Relaxed point defects in Al2Ge2O7 (C2/c)

Each is one defect in a periodic cell, named by the atoms that it adds and removes. Nearby atoms may have rearranged, and its site needn't be the most stable one. Unless it was free, the lattice is the bulk crystal's, which may come from another functional.

One interstitial N atom (Al16Ge16NO56, atomic moments summing to 0.8 μB), loosely relaxed in r2SCAN:
89
Lattice="-3.7431 0 -9.1062 7.1591 -7.7425 0.0108 -7.1591 -7.7425 -0.0108" pbc="T T T"
Al -1.391 -11.013 -8.937
Al 2.082 -7.154 -8.896
Al -5.041 -7.13 -8.919
Al -1.497 -3.281 -8.941
O -2.337 -12.321 -8.349
O -6.279 -8.165 -8.268
O 0.234 -11.009 -8.154
O -7.03 -10.921 -8.172
O 0.993 -8.333 -8.235
O -2.578 -4.44 -8.226
O -3.423 -14.874 -8.12
O -3.402 -7.16 -8.116
O 1.29 -5.743 -7.95
O -2.07 -9.528 -7.932
O -5.664 -5.619 -7.936
O -2.125 -1.759 -7.941
O -4.55 -11.434 -7.499
Ge -6.349 -9.556 -7.269
Ge -2.568 -13.593 -7.222
Ge 0.999 -9.711 -7.217
Ge -2.628 -5.829 -7.212
N -4.637 -10.276 -6.949
O -4.588 -2.623 -6.806
O -8.176 -6.528 -6.741
O -1.092 -6.501 -6.681
Ge -2.954 -9.646 -6.383
Ge -6.597 -5.818 -6.428
Ge 0.502 -5.828 -6.374
Ge -3.02 -1.944 -6.406
O -3.497 -13.371 -5.709
O 0.067 -9.493 -5.711
O -7.191 -9.438 -5.712
O -3.568 -5.617 -5.712
O 0.556 -12.131 -5.46
O -2.205 -11.004 -5.517
O -5.814 -7.131 -5.507
O 1.346 -7.101 -5.459
O 0.534 -4.357 -5.471
O -2.234 -3.261 -5.501
O -3.032 -8.255 -5.39
O 4.117 -8.274 -5.415
Al -0.552 -11.017 -4.731
Al -4.175 -7.127 -4.715
Al 3.011 -7.132 -4.713
Al -0.592 -3.258 -4.732
Al -3.14 -12.211 -4.351
Al -3.171 -4.468 -4.358
Al -6.775 -8.302 -4.345
Al 0.426 -8.329 -4.348
O -4.253 -11.043 -3.702
O -4.283 -3.315 -3.692
O -1.49 -12.219 -3.615
O -5.112 -8.35 -3.61
O 2.078 -8.348 -3.587
O -7.853 -7.172 -3.605
O -0.678 -7.211 -3.61
O -1.503 -4.487 -3.61
O -0.224 -9.83 -3.389
O -3.8 -5.971 -3.372
O 3.375 -5.969 -3.358
O -0.228 -2.096 -3.38
Ge 2.862 -9.662 -2.678
Ge -4.309 -9.646 -2.693
Ge -0.687 -5.766 -2.676
Ge -0.699 -13.481 -2.636
O 0.892 -12.807 -2.307
O -2.744 -8.949 -2.292
O 0.895 -5.103 -2.292
O 4.437 -9.012 -2.247
Ge -1.17 -9.625 -1.893
Ge -1.136 -1.91 -1.854
Ge 2.463 -5.773 -1.832
Ge -4.714 -5.745 -1.85
O -5.241 -9.833 -1.183
O 1.94 -9.842 -1.16
O -1.596 -5.957 -1.158
O -1.59 -13.67 -1.114
O -1.211 -11.074 -0.984
O -3.845 -4.423 -1.035
O -0.376 -8.37 -0.907
O -4.78 -7.17 -0.887
O 2.389 -7.191 -0.858
O 3.246 -4.468 -0.92
O -1.102 -3.329 -0.882
O -0.368 -0.598 -0.938
Al -5.884 -8.315 -0.19
Al 1.292 -8.348 -0.174
Al -2.235 -4.451 -0.193
Al -2.243 -12.143 -0.077

One interstitial N atom (Al16Ge16NO56, charge +2, atomic moments summing to 0.8 μB), loosely relaxed in r2SCAN:
89
Lattice="-3.7431 0 -9.1062 7.1591 -7.7425 0.0108 -7.1591 -7.7425 -0.0108" pbc="T T T"
Al -5.118 -7.1 -8.967
Al -1.497 -3.292 -8.964
Al 2.185 -7.095 -8.907
Al -1.444 -10.957 -8.83
O -6.696 -7.99 -8.709
O -3.281 -14.75 -8.253
O -6.954 -10.967 -8.289
O -2.568 -4.473 -8.291
O -2.583 -12.018 -8.076
O 0.234 -10.896 -8.122
O -3.491 -7.163 -8.135
O 1.114 -8.106 -7.967
O -2.03 -9.428 -7.892
O -5.704 -5.615 -7.905
O 1.519 -5.557 -7.939
O -2.197 -1.882 -7.914
Ge -2.652 -5.851 -7.279
Ge -2.592 -13.488 -7.187
O -4.565 -10.031 -7.056
Ge 0.973 -9.623 -7.147
Ge -6.19 -10.488 -6.801
O -1.069 -6.452 -6.758
O -8.198 -6.354 -6.669
O -4.661 -2.617 -6.679
Ge 0.558 -5.914 -6.497
Ge -2.95 -9.658 -6.391
Ge -6.582 -5.75 -6.356
Ge -3.081 -1.928 -6.385
O -3.584 -5.608 -5.797
O -3.609 -13.334 -5.726
O -7.165 -9.538 -5.692
O -0.001 -9.459 -5.67
O 0.507 -4.225 -5.739
O 4.116 -8.161 -5.565
O -2.243 -10.989 -5.454
O -5.832 -7.143 -5.541
O -2.984 -8.245 -5.424
O -2.324 -3.175 -5.368
O 0.622 -12.106 -5.322
O 1.273 -6.999 -5.317
Al -4.181 -7.18 -4.791
Al -0.58 -11.012 -4.694
Al 3.003 -7.136 -4.722
Al -0.665 -3.256 -4.634
Al -6.757 -8.322 -4.387
Al -3.176 -4.509 -4.426
Al -3.182 -12.226 -4.346
Al 0.403 -8.374 -4.28
O -4.416 -11.116 -3.789
O 2.131 -8.5 -3.695
O -5.105 -8.392 -3.661
O -7.88 -7.229 -3.659
O -1.466 -4.606 -3.729
O -1.517 -12.249 -3.597
O -0.71 -7.344 -3.454
O -3.771 -5.995 -3.502
O 3.384 -6.02 -3.357
O -0.143 -9.911 -3.322
O -4.255 -3.602 -3.313
O -0.238 -2.105 -3.336
Ge -4.353 -9.725 -2.755
Ge -0.752 -13.561 -2.67
Ge -0.699 -5.821 -2.673
Ge 2.83 -9.721 -2.61
O -2.72 -9.218 -2.415
O 0.881 -5.095 -2.439
O 4.406 -9.041 -2.232
Ge -4.616 -5.462 -2.055
O 0.819 -13.087 -2.019
Ge -1.153 -9.746 -1.859
Ge 2.397 -5.801 -1.889
Ge -1.146 -1.884 -1.825
O -4.144 -7.137 -1.328
O -1.728 -13.782 -1.19
O -5.224 -9.803 -1.184
O 1.869 -9.858 -1.124
O -1.582 -5.865 -1.142
O -1.11 -11.207 -0.955
O 3.189 -4.472 -1.01
O 2.263 -7.205 -0.906
O -0.336 -0.594 -0.898
O -0.506 -8.45 -0.821
O -3.921 -4.46 -0.794
O -1.117 -3.288 -0.84
Al -2.315 -12.238 -0.291
Al 1.192 -8.356 -0.16
Al -5.87 -8.399 -0.084
Al -2.23 -4.393 -0.112
N -4.142 -7.547 -0.016

One interstitial Ni atom (Al16Ge16NiO56, charge +2, atomic moments summing to 1.9 μB), loosely relaxed in r2SCAN:
89
Lattice="-3.7431 0 -9.1062 7.1591 -7.7425 0.0108 -7.1591 -7.7425 -0.0108" pbc="T T T"
Ni -7.339 -7.735 -9.084
Al -1.461 -11.055 -8.876
Al -4.786 -7.087 -8.863
Al 1.984 -7.136 -8.913
Al -1.492 -3.27 -8.93
O -3.49 -14.9 -8.184
O -2.605 -12.184 -8.226
O -6.973 -10.913 -8.214
O 0.91 -8.275 -8.165
O -2.567 -4.392 -8.173
O 0.2 -11.048 -8.127
O -5.906 -8.308 -8.107
O -3.206 -7.13 -8.106
O -2.145 -1.738 -7.972
O -2.048 -9.53 -7.911
O -5.585 -5.656 -7.916
O 1.433 -5.606 -7.941
Ge -2.611 -13.626 -7.298
O -8.067 -6.554 -7.256
Ge 0.954 -9.71 -7.216
Ge -2.527 -5.784 -7.166
Ge -6.115 -9.815 -7.132
O -4.527 -10.407 -6.808
O -4.615 -2.624 -6.84
O -0.993 -6.441 -6.658
Ge -2.965 -9.694 -6.395
Ge -6.588 -5.86 -6.445
Ge 0.6 -5.772 -6.379
Ge -3.043 -1.963 -6.426
O -3.408 -13.43 -5.727
O -7.137 -9.468 -5.736
O 0.075 -9.534 -5.676
O -3.537 -5.642 -5.704
O -2.212 -11.025 -5.514
O 4.14 -8.269 -5.476
O -5.818 -7.153 -5.509
O 0.586 -4.268 -5.523
O -2.26 -3.251 -5.476
O 0.435 -12.225 -5.437
O -3.027 -8.308 -5.381
O 1.357 -7.071 -5.44
Al -0.6 -11.025 -4.703
Al -4.157 -7.158 -4.75
Al 3.023 -7.175 -4.719
Al -0.597 -3.264 -4.729
Al -3.16 -12.21 -4.385
Al -6.76 -8.337 -4.35
Al 0.377 -8.318 -4.361
Al -3.162 -4.487 -4.36
O -4.193 -11.009 -3.652
O -7.891 -7.186 -3.72
O -1.548 -12.212 -3.576
O 2.043 -8.424 -3.64
O -5.1 -8.341 -3.59
O -0.738 -7.222 -3.604
O -1.5 -4.499 -3.613
O -4.346 -3.485 -3.564
O -0.351 -9.805 -3.362
O -3.781 -6.026 -3.365
O 3.323 -5.959 -3.403
O -0.223 -2.109 -3.385
Ge -0.793 -13.543 -2.695
Ge 2.799 -9.723 -2.699
Ge -4.326 -9.632 -2.653
Ge -0.716 -5.787 -2.663
O 4.392 -9.053 -2.421
O 0.768 -12.828 -2.284
O 0.855 -5.126 -2.247
Ge -4.804 -5.679 -1.969
Ge 2.444 -5.783 -1.863
Ge -1.233 -1.968 -1.924
Ge -1.15 -9.61 -1.791
O -2.85 -8.937 -1.845
O -1.71 -13.707 -1.179
O -5.333 -9.839 -1.184
O 1.967 -9.889 -1.137
O -1.615 -6.014 -1.118
O -5.013 -7.185 -0.99
O -0.554 -0.622 -0.984
O -1.153 -11.053 -0.864
O -0.269 -8.338 -0.906
O 2.489 -7.22 -0.916
O -3.945 -4.582 -0.885
O 3.201 -4.448 -0.95
O -1.192 -3.359 -0.916
Al -2.297 -12.182 -0.213
Al -6.132 -8.409 -0.239
Al 1.415 -8.359 -0.166
Al -2.266 -4.482 -0.16

One interstitial Ni atom (Al16Ge16NiO56, charge +4), loosely relaxed in r2SCAN:
89
Lattice="-3.7431 0 -9.1062 7.1591 -7.7425 0.0108 -7.1591 -7.7425 -0.0108" pbc="T T T"
Al 2.04 -7.071 -8.953
Al -1.633 -3.369 -9.021
Al -1.436 -11.004 -8.916
Al -4.98 -7.102 -8.858
O -7 -10.641 -8.505
O -3.423 -14.727 -8.266
O -2.573 -12.059 -8.158
O 0.24 -10.928 -8.222
O -6.166 -8.358 -8.184
O -2.635 -4.426 -8.158
O 1.008 -8.12 -8.053
O -3.369 -7.173 -8.057
O 1.412 -5.504 -8.023
O -2.195 -1.775 -8.045
O -1.993 -9.462 -7.886
O -5.658 -5.645 -7.918
Ge -2.599 -13.51 -7.239
Ge 0.961 -9.638 -7.243
Ge -2.61 -5.834 -7.171
O -4.487 -10.329 -6.971
Ge -6.166 -9.99 -7.014
O -8.171 -6.451 -6.903
O -4.623 -2.631 -6.937
O -1.036 -6.408 -6.661
Ge 0.561 -5.713 -6.487
Ge -3.091 -1.937 -6.453
Ge -2.933 -9.697 -6.398
Ge -6.606 -5.806 -6.413
O 0.46 -4.002 -5.956
O -3.531 -13.336 -5.742
O 0.089 -9.461 -5.706
O -7.223 -9.389 -5.75
O -3.55 -5.647 -5.677
O 4.035 -8.178 -5.629
O -2.16 -11.018 -5.501
O -5.815 -7.139 -5.527
O -2.32 -3.188 -5.464
O 0.608 -12.137 -5.422
O 1.272 -6.861 -5.347
O -3.112 -8.427 -5.231
Al 2.997 -7.098 -4.752
Al -0.657 -3.204 -4.763
Al -0.514 -11 -4.745
Al -4.175 -7.127 -4.744
Al -3.069 -12.239 -4.384
Al -6.802 -8.281 -4.386
Al 0.393 -8.263 -4.377
Al -3.177 -4.469 -4.346
O -4.27 -11.087 -3.794
O -7.967 -7.175 -3.782
O 2.072 -8.363 -3.672
O -1.436 -4.556 -3.747
O -1.426 -12.206 -3.583
O -5.158 -8.274 -3.54
O -0.782 -7.312 -3.506
O -4.32 -3.434 -3.547
O -0.199 -9.825 -3.394
O 3.418 -5.974 -3.384
O -0.226 -2.089 -3.398
O -3.731 -6.042 -3.336
Ge -4.297 -9.654 -2.898
Ge -0.732 -13.585 -2.696
Ge 2.797 -9.672 -2.694
Ge -0.725 -5.799 -2.671
O 0.883 -5.151 -2.371
O 4.379 -9.014 -2.294
O 0.855 -13.315 -1.966
O -2.772 -9.101 -2.005
Ge 2.435 -5.849 -1.911
Ge -1.214 -1.935 -1.913
Ge -0.991 -9.686 -1.845
Ge -4.601 -5.883 -1.816
O -1.771 -13.746 -1.257
O 1.882 -9.857 -1.163
O -5.078 -9.761 -1.216
O -1.623 -5.982 -1.139
O -1.093 -11.149 -0.967
O 3.138 -4.485 -0.968
O -1.115 -3.382 -0.98
O -0.456 -0.61 -0.977
O 2.406 -7.204 -0.859
O -3.928 -4.573 -0.862
O -0.368 -8.376 -0.844
O -4.545 -7.369 -0.716
Al -2.314 -12.215 -0.376
Ni -3.593 -8.954 -0.279
Al -6.059 -8.248 -0.178
Al -2.235 -4.447 -0.158
Al 1.327 -8.343 -0.131

One interstitial Ni atom (Al16Ge16NiO56), loosely relaxed in r2SCAN:
89
Lattice="-3.7431 0 -9.1062 7.1591 -7.7425 0.0108 -7.1591 -7.7425 -0.0108" pbc="T T T"
Al 1.985 -7.152 -8.967
Al -1.503 -11.016 -8.906
Al -4.978 -7.096 -8.894
Al -1.474 -3.262 -8.94
O 0.854 -8.279 -8.284
O -3.589 -14.927 -8.166
O -2.717 -12.031 -8.183
O -6.952 -10.901 -8.241
O -6.214 -8.146 -8.203
O -2.546 -4.416 -8.211
O 0.157 -11.015 -8.124
O -3.347 -7.126 -8.131
Ni -7.957 -6.938 -8.143
O 1.383 -5.617 -7.992
O -2.151 -1.786 -7.959
O -2.048 -9.461 -7.937
O -5.548 -5.556 -7.875
Ge -2.547 -13.6 -7.397
Ge 0.924 -9.658 -7.256
Ge -6.185 -9.63 -7.267
Ge -2.578 -5.812 -7.209
O -4.583 -10.212 -6.89
O -4.637 -2.558 -6.902
O -1.022 -6.479 -6.757
Ge -2.971 -9.674 -6.43
O -8.025 -6.412 -6.362
Ge 0.56 -5.787 -6.432
Ge -3.058 -1.953 -6.433
Ge -6.403 -5.709 -6.288
O -3.46 -13.401 -5.815
O -7.103 -9.453 -5.757
O 0.044 -9.457 -5.722
O -3.485 -5.64 -5.683
O -2.184 -10.995 -5.537
O -5.675 -7.111 -5.455
O 1.348 -7.085 -5.51
O 0.548 -4.335 -5.509
O -2.251 -3.252 -5.514
O -2.948 -8.302 -5.385
O 4.128 -8.308 -5.417
O 0.732 -12.015 -5.334
Al 3.026 -7.122 -4.802
Al -0.584 -3.245 -4.777
Al -0.544 -10.988 -4.738
Al -4.058 -7.182 -4.679
Al -3.123 -12.232 -4.46
Al -6.703 -8.312 -4.388
Al 0.401 -8.294 -4.372
Al -3.153 -4.458 -4.35
O -1.474 -12.243 -3.663
O -4.22 -11.087 -3.711
O -5.06 -8.374 -3.582
O 2.061 -8.35 -3.645
O -7.814 -7.235 -3.623
O -0.694 -7.182 -3.609
O -1.493 -4.469 -3.624
O -4.27 -3.364 -3.612
O -0.239 -9.806 -3.387
O 3.359 -5.965 -3.437
O -0.212 -2.108 -3.423
O -3.752 -5.994 -3.338
Ge -0.729 -13.533 -2.696
Ge -4.304 -9.709 -2.683
Ge 2.834 -9.64 -2.701
Ge -0.714 -5.746 -2.661
O 4.415 -8.975 -2.334
O 0.868 -5.077 -2.293
O 0.852 -12.912 -2.224
O -2.756 -9.014 -2.195
Ge -1.144 -9.638 -1.865
Ge -4.72 -5.79 -1.86
Ge 2.449 -5.756 -1.917
Ge -1.183 -1.924 -1.939
O -1.706 -13.704 -1.218
O -5.289 -9.86 -1.198
O 1.937 -9.834 -1.169
O -1.63 -5.951 -1.134
O -1.14 -11.094 -0.95
O 3.216 -4.447 -0.979
O -0.443 -0.619 -1.001
O -0.364 -8.36 -0.895
O -4.766 -7.243 -0.853
O 2.391 -7.172 -0.939
O -3.956 -4.507 -0.908
O -1.221 -3.325 -0.936
Al -2.289 -12.173 -0.234
Al -6.008 -8.368 -0.194
Al 1.327 -8.321 -0.191
Al -2.288 -4.442 -0.147

One interstitial Ni atom (Al16Ge16NiO56, charge +1, atomic moments summing to 1 μB), relaxed in r2SCAN:
89
Lattice="-3.7431 0 -9.1062 7.1591 -7.7425 0.0108 -7.1591 -7.7425 -0.0108" pbc="T T T"
Al -1.46 -11.011 -8.894
Al -4.89 -7.085 -8.892
Al 2.05 -7.118 -8.907
Al -1.482 -3.25 -8.93
Ni -7.497 -7.477 -8.787
O -3.441 -14.866 -8.161
O -2.6 -12.141 -8.232
O -6.972 -10.921 -8.195
O 0.959 -8.251 -8.172
O -2.559 -4.402 -8.211
O 0.194 -11.002 -8.134
O -5.949 -8.255 -8.063
O -3.279 -7.113 -8.134
O -2.2 -1.781 -7.963
O -2.072 -9.498 -7.926
O -5.581 -5.589 -7.904
O 1.461 -5.593 -7.933
Ge -2.618 -13.564 -7.273
Ge -6.131 -9.76 -7.162
Ge 0.95 -9.676 -7.21
Ge -2.547 -5.791 -7.203
O -8.084 -6.449 -7.11
O -4.553 -10.399 -6.805
O -0.994 -6.452 -6.738
O -4.649 -2.599 -6.749
Ge -2.992 -9.676 -6.413
Ge -6.551 -5.775 -6.415
Ge 0.584 -5.771 -6.393
Ge -3.056 -1.944 -6.41
O -3.448 -13.383 -5.72
O -7.116 -9.454 -5.721
O 0.031 -9.475 -5.696
O -3.514 -5.62 -5.714
O -2.225 -10.987 -5.503
O 4.153 -8.237 -5.474
O -5.816 -7.084 -5.477
O 1.362 -7.062 -5.455
O 0.556 -4.293 -5.504
O -2.249 -3.225 -5.474
O 0.478 -12.134 -5.417
O -3.033 -8.27 -5.425
Al -0.603 -10.978 -4.706
Al -4.149 -7.136 -4.741
Al 3.027 -7.146 -4.723
Al -0.587 -3.237 -4.727
Al -3.168 -12.186 -4.375
Al 0.396 -8.301 -4.36
Al -3.149 -4.463 -4.365
Al -6.752 -8.305 -4.349
O -4.263 -11.04 -3.669
O -7.868 -7.155 -3.686
O -1.545 -12.18 -3.579
O 2.067 -8.391 -3.644
O -5.088 -8.344 -3.618
O -0.712 -7.19 -3.621
O -1.493 -4.472 -3.613
O -4.297 -3.419 -3.58
O -0.268 -9.802 -3.363
O -3.779 -5.983 -3.381
O 3.354 -5.957 -3.391
O -0.234 -2.075 -3.38
Ge -0.754 -13.49 -2.686
Ge 2.825 -9.679 -2.689
Ge -4.311 -9.64 -2.681
Ge -0.699 -5.759 -2.671
O 0.809 -12.75 -2.339
O 4.405 -8.998 -2.346
O 0.879 -5.093 -2.286
O -2.781 -8.965 -2.087
Ge -4.782 -5.655 -1.96
Ge 2.451 -5.762 -1.866
Ge -1.202 -1.918 -1.892
Ge -1.149 -9.617 -1.829
O -1.661 -13.684 -1.167
O -5.287 -9.831 -1.193
O 1.949 -9.847 -1.15
O -1.588 -5.948 -1.133
O -5.006 -7.13 -1.021
O -0.474 -0.599 -0.955
O -1.147 -11.039 -0.862
O -0.315 -8.328 -0.921
O 2.451 -7.195 -0.914
O -3.938 -4.505 -0.913
O 3.224 -4.443 -0.949
O -1.181 -3.316 -0.895
Al -2.284 -12.167 -0.199
Al -6.018 -8.376 -0.227
Al 1.358 -8.328 -0.18
Al -2.267 -4.453 -0.17

One interstitial Ni atom (Al16Ge16NiO56, charge +3, atomic moments summing to 1 μB), loosely relaxed in r2SCAN:
89
Lattice="-3.7431 0 -9.1062 7.1591 -7.7425 0.0108 -7.1591 -7.7425 -0.0108" pbc="T T T"
Al -1.636 -3.357 -9.005
Al -1.437 -11.01 -8.919
Al -4.98 -7.12 -8.859
Al 2.036 -7.068 -8.948
O -7.004 -10.637 -8.497
O -3.438 -14.731 -8.254
O -2.576 -12.054 -8.16
O 0.236 -10.935 -8.218
O -2.636 -4.439 -8.164
O -6.13 -8.356 -8.145
O 0.994 -8.128 -8.071
O -3.366 -7.176 -8.064
O 1.4 -5.504 -8.021
O -2.223 -1.783 -8.047
O -1.996 -9.463 -7.892
O -5.661 -5.652 -7.92
Ge -2.598 -13.505 -7.251
Ge 0.96 -9.639 -7.245
Ge -2.607 -5.841 -7.174
Ge -6.155 -9.938 -7.027
O -4.492 -10.358 -6.941
O -8.178 -6.459 -6.903
O -4.641 -2.635 -6.901
O -1.037 -6.417 -6.652
Ge 0.557 -5.713 -6.48
Ge -3.101 -1.944 -6.457
Ge -2.934 -9.702 -6.404
Ge -6.614 -5.812 -6.415
O 0.454 -4.009 -5.947
O -3.522 -13.335 -5.742
O 0.078 -9.455 -5.712
O -7.214 -9.389 -5.739
O -3.549 -5.649 -5.681
O 4.044 -8.194 -5.608
O -2.16 -11.009 -5.49
O -5.817 -7.134 -5.515
O -2.317 -3.193 -5.467
O 0.593 -12.148 -5.421
O 1.284 -6.87 -5.357
O -3.123 -8.422 -5.254
Al 3.005 -7.097 -4.756
Al -0.653 -3.205 -4.766
Al -0.51 -11.001 -4.746
Al -4.176 -7.13 -4.743
Al -3.081 -12.23 -4.383
Al -6.797 -8.28 -4.374
Al 0.397 -8.268 -4.376
Al -3.178 -4.473 -4.349
O -4.294 -11.095 -3.793
O -7.959 -7.176 -3.761
O 2.077 -8.356 -3.67
O -1.443 -4.553 -3.737
O -1.442 -12.199 -3.581
O -4.32 -3.43 -3.562
O -5.151 -8.288 -3.544
O -0.772 -7.318 -3.514
O -0.162 -9.838 -3.395
O 3.412 -5.972 -3.383
O -0.226 -2.094 -3.393
O -3.743 -6.038 -3.337
Ge -4.27 -9.658 -2.894
Ge -0.734 -13.569 -2.694
Ge 2.798 -9.673 -2.703
Ge -0.728 -5.813 -2.68
O 0.877 -5.152 -2.373
O 4.384 -9.02 -2.304
O -2.743 -9.111 -2.076
O 0.853 -13.27 -1.981
Ge -1.005 -9.678 -1.87
Ge 2.431 -5.84 -1.907
Ge -1.21 -1.934 -1.906
Ge -4.613 -5.883 -1.808
O -1.765 -13.736 -1.251
O 1.901 -9.856 -1.164
O -5.065 -9.757 -1.209
O -1.617 -5.987 -1.138
O -1.098 -11.135 -0.969
O 3.137 -4.481 -0.961
O -1.116 -3.378 -0.968
O -0.453 -0.606 -0.976
O -0.359 -8.381 -0.857
O 2.404 -7.199 -0.861
O -3.917 -4.566 -0.875
O -4.568 -7.352 -0.721
Al -2.312 -12.197 -0.368
Ni -3.58 -8.95 -0.272
Al -6.052 -8.247 -0.177
Al -2.234 -4.454 -0.157
Al 1.326 -8.349 -0.145
